Relaxed structures from a DFT study of the reaction O-H* + TaCl5 → O-TaCl4* + HCl (first ligand exchange) on hydroxylated α-Al2O3(0001), with 15.3 bridging OH per nm²

They can include metastable forms and reference structures, such as a clean host or a free molecule. Learned potentials proposed many of the starting structures, and made any amorphous part.

A slab (Al49Cl4H20O84Ta), relaxed in r2SCAN+rVV10 with the first 35 atoms held:
158
Lattice="12.5758 0 0 -6.2879 10.891 0 0 0 25" pbc="T T F"
Al 0.001 0 6
Al 8.085 1.556 6
Al 3.594 3.112 6
Al -0.897 4.668 6
Al 7.187 6.224 6
Al 2.696 7.78 6
Al -1.796 9.335 6
O 11.002 0.59 6.137
O 1.299 1.069 6.137
O 3.871 1.453 6.137
O 6.511 2.146 6.137
O 9.383 2.625 6.137
O -0.621 3.009 6.137
O 2.019 3.702 6.137
O 4.892 4.181 6.137
O 7.464 4.565 6.137
O -2.472 5.258 6.137
O 0.401 5.737 6.137
O 2.972 6.121 6.137
O 5.612 6.814 6.137
O -4.091 7.293 6.137
O -1.519 7.677 6.137
O 1.121 8.369 6.137
O 3.994 8.848 6.137
O 6.565 9.233 6.137
O -3.37 9.925 6.137
O -0.498 10.404 6.137
O 2.074 10.788 6.137
Al 5.39 1.038 7.002
Al 0.899 2.594 7.002
Al 8.984 4.149 7.002
Al 4.492 5.705 7.002
Al 0.001 7.261 7.002
Al -4.49 8.817 7.002
Al 3.594 10.373 7.002
Al 2.695 0.517 7.281
Al 10.779 2.074 7.282
Al 6.292 3.63 7.282
Al 1.796 5.187 7.277
Al -2.696 6.742 7.281
Al 5.393 8.3 7.28
Al 0.899 9.858 7.281
O 4.279 0.067 8.283
O 6.788 0.559 8.283
O 9.597 0.933 8.28
O -0.215 1.625 8.283
O 2.297 2.118 8.276
O 5.11 2.491 8.28
O 7.869 3.174 8.284
O 10.383 3.664 8.279
O 0.612 4.05 8.284
O 3.377 4.732 8.28
O 5.888 5.222 8.279
O 8.699 5.596 8.278
O -1.115 6.291 8.279
O 1.399 6.785 8.279
O 4.208 7.155 8.272
O 6.972 7.843 8.275
O -3.09 8.337 8.275
O -0.284 8.714 8.284
O 2.475 9.404 8.279
O 4.994 9.898 8.275
O -4.773 10.268 8.273
Al 3.6 3.106 9.138
Al 2.7 7.788 9.138
Al 8.088 1.555 9.162
Al -0.912 4.665 9.151
Al 7.19 6.221 9.155
Al -1.803 9.336 9.156
Al -6.283 10.889 9.156
Al 5.393 1.032 9.621
Al 0.889 2.58 9.61
Al 8.972 4.142 9.625
Al 4.508 5.706 9.602
Al -0.014 7.283 9.6
Al -4.492 8.815 9.61
Al 3.602 10.385 9.615
O 2.973 6.345 10.442
O 5.804 6.703 10.448
O 3.821 8.74 10.443
O 8.366 0.123 10.465
O 11.191 0.485 10.469
O 1.118 0.955 10.454
O 3.862 1.676 10.456
O 6.688 2.032 10.481
O 9.204 2.52 10.481
O -0.595 3.246 10.493
O 2.197 3.605 10.457
O 4.68 4.083 10.488
O 7.445 4.779 10.467
O -2.283 5.135 10.46
O 0.202 5.654 10.459
O 8.295 7.178 10.453
O -1.525 7.896 10.468
O 1.31 8.244 10.485
O 6.57 9.456 10.456
O -3.181 9.81 10.46
O -0.673 10.286 10.478
Al 1.782 5.214 11.237
Al 2.695 0.503 11.402
Al 10.794 2.076 11.431
Al 6.28 3.624 11.425
Al -2.725 6.723 11.379
Al 5.42 8.3 11.396
Al 0.922 9.856 11.39
Al 12.558 0.009 11.729
Al 8.068 1.579 11.74
Al 3.561 3.108 11.7
Al -0.9 4.69 11.739
Al 7.145 6.233 11.731
Al 2.752 7.818 11.707
Al -1.81 9.34 11.726
O 2.399 2.014 12.543
O 8.676 5.741 12.55
O 4.261 7.311 12.502
O 6.934 0.425 12.606
O 9.604 1.111 12.589
O -0.415 1.518 12.628
O 5.072 2.678 12.585
O 7.644 3.093 12.636
O -1.982 3.555 12.632
O 3.111 4.707 12.64
O 5.99 5.119 12.596
O -1.409 6.18 12.604
O 6.779 7.765 12.611
O -2.961 8.221 12.582
H 7.538 8.371 12.643
O -0.256 8.807 12.6
O 2.282 9.31 12.605
O 5.129 9.774 12.583
O -4.763 10.433 12.569
O -2.214 10.859 12.62
H 4.809 0.6 12.677
H 0.357 2.096 12.717
H 8.378 3.728 12.677
O 0.708 4.413 12.664
H 3.897 5.296 12.716
O 1.64 6.667 12.67
H 3.027 9.931 12.683
H 0.857 7.237 12.787
H -0.848 6.915 12.863
H 7.281 0.184 13.469
H 9.778 1.357 13.498
H 2.621 1.888 13.474
H 5.161 2.874 13.52
H -1.626 3.365 13.511
H 6.261 4.904 13.492
H 8.9 5.902 13.466
H 4.343 7.338 13.461
H -2.737 8.005 13.489
H -0.129 9.112 13.503
H 5.413 9.502 13.459
H -4.6 10.666 13.483
Ta 1.589 5.004 14.24
Cl 2.957 3.267 15.229
Cl 3.388 6.339 15.208
Cl 0.265 6.73 15.21
Cl -0.064 3.684 15.359

A slab (Al49Cl4H20O84Ta), relaxed in r2SCAN+rVV10 with the first 35 atoms held:
158
Lattice="12.5758 0 0 -6.2879 10.891 0 0 0 25" pbc="T T F"
Al 0.001 0 6
Al 8.085 1.556 6
Al 3.594 3.112 6
Al -0.897 4.668 6
Al 7.187 6.224 6
Al 2.696 7.78 6
Al -1.796 9.335 6
O 11.002 0.59 6.137
O 1.299 1.069 6.137
O 3.871 1.453 6.137
O 6.511 2.146 6.137
O 9.383 2.625 6.137
O -0.621 3.009 6.137
O 2.019 3.702 6.137
O 4.892 4.181 6.137
O 7.464 4.565 6.137
O -2.472 5.258 6.137
O 0.401 5.737 6.137
O 2.972 6.121 6.137
O 5.612 6.814 6.137
O -4.091 7.293 6.137
O -1.519 7.677 6.137
O 1.121 8.369 6.137
O 3.994 8.848 6.137
O 6.565 9.233 6.137
O -3.37 9.925 6.137
O -0.498 10.404 6.137
O 2.074 10.788 6.137
Al 5.39 1.038 7.002
Al 0.899 2.594 7.002
Al 8.984 4.149 7.002
Al 4.492 5.705 7.002
Al 0.001 7.261 7.002
Al -4.49 8.817 7.002
Al 3.594 10.373 7.002
Al 2.695 0.517 7.284
Al 10.779 2.071 7.281
Al 6.292 3.63 7.282
Al 1.798 5.187 7.279
Al -2.697 6.744 7.276
Al 5.39 8.299 7.283
Al 0.901 9.856 7.278
O 4.277 0.071 8.281
O 6.789 0.559 8.276
O 9.6 0.931 8.277
O -0.212 1.622 8.281
O 2.297 2.127 8.298
O 5.111 2.495 8.289
O 7.87 3.173 8.279
O 10.38 3.667 8.271
O 0.623 4.046 8.292
O 3.378 4.724 8.29
O 5.885 5.217 8.286
O 8.697 5.597 8.273
O -1.122 6.292 8.265
O 1.4 6.781 8.275
O 4.204 7.149 8.279
O 6.972 7.844 8.275
O -3.091 8.341 8.272
O -0.286 8.715 8.276
O 2.478 9.4 8.275
O 4.994 9.893 8.277
O -4.773 10.271 8.277
Al -0.915 4.667 9.135
Al 7.189 6.222 9.149
Al 8.091 1.549 9.155
Al 3.606 3.108 9.16
Al 2.695 7.785 9.151
Al -1.802 9.34 9.15
Al -6.285 10.888 9.16
Al 5.401 1.034 9.619
Al 0.893 2.588 9.622
Al 8.972 4.14 9.612
Al 4.5 5.704 9.616
Al -0.013 7.289 9.588
Al -4.493 8.816 9.61
Al 3.598 10.367 9.616
O 0.162 5.647 10.414
O 8.313 7.181 10.449
O 8.365 0.112 10.461
O 11.192 0.474 10.467
O 1.118 0.966 10.471
O 3.865 1.676 10.46
O 6.705 2.035 10.463
O 9.203 2.513 10.466
O -0.627 3.233 10.456
O 2.226 3.621 10.542
O 4.678 4.087 10.535
O 7.461 4.785 10.459
O -2.299 5.137 10.46
O 2.967 6.298 10.463
O 5.809 6.703 10.451
O -1.521 7.901 10.455
O 1.317 8.236 10.458
O 3.812 8.726 10.451
O 6.57 9.459 10.458
O -3.181 9.809 10.46
O -0.672 10.291 10.466
Al 1.681 5.23 11.257
Al 2.696 0.496 11.393
Al 10.784 2.06 11.396
Al 6.31 3.64 11.411
Al -2.69 6.739 11.385
Al 5.409 8.298 11.403
Al 0.925 9.828 11.39
Al 12.554 0.006 11.743
Al 8.067 1.569 11.727
Al 3.606 3.075 11.748
Al -0.949 4.672 11.713
Al 7.192 6.251 11.713
Al 2.739 7.768 11.734
Al -1.801 9.344 11.719
O 5.161 2.633 12.538
O 0.642 4.236 12.501
O 1.638 6.577 12.541
O 6.949 0.423 12.611
H 4.837 0.573 12.649
O 9.608 1.096 12.567
O -0.42 1.537 12.626
O 2.454 1.975 12.602
O 7.665 3.095 12.626
O -2.038 3.546 12.619
O 6.024 5.15 12.567
O 8.721 5.758 12.557
O -1.312 6.203 12.607
H -0.584 6.846 12.624
O 4.271 7.362 12.585
O 6.804 7.773 12.596
O -2.936 8.219 12.593
H 7.552 8.391 12.629
O -0.26 8.847 12.565
O 2.284 9.281 12.615
O 5.121 9.772 12.583
O -4.761 10.427 12.565
O -2.209 10.859 12.616
H 0.34 2.141 12.659
H 8.415 3.71 12.679
H 4.572 6.448 12.692
H 3.048 9.88 12.675
O 3.314 4.402 13.272
H 0.724 4.438 13.437
H 5.35 9.413 13.444
H 7.331 0.153 13.45
H 9.783 1.315 13.482
H 2.778 1.692 13.463
H 5.406 2.622 13.463
H -1.663 3.274 13.461
H 6.251 4.944 13.479
H 8.868 5.986 13.475
H 1.737 6.488 13.492
H -2.596 7.956 13.452
H -0.1 9.108 13.472
H -4.592 10.623 13.487
Ta 3.329 4.406 15.036
Cl 3.927 2.18 15.556
Cl 1.143 3.765 15.626
Cl 2.689 6.585 15.591
Cl 5.498 4.974 15.714
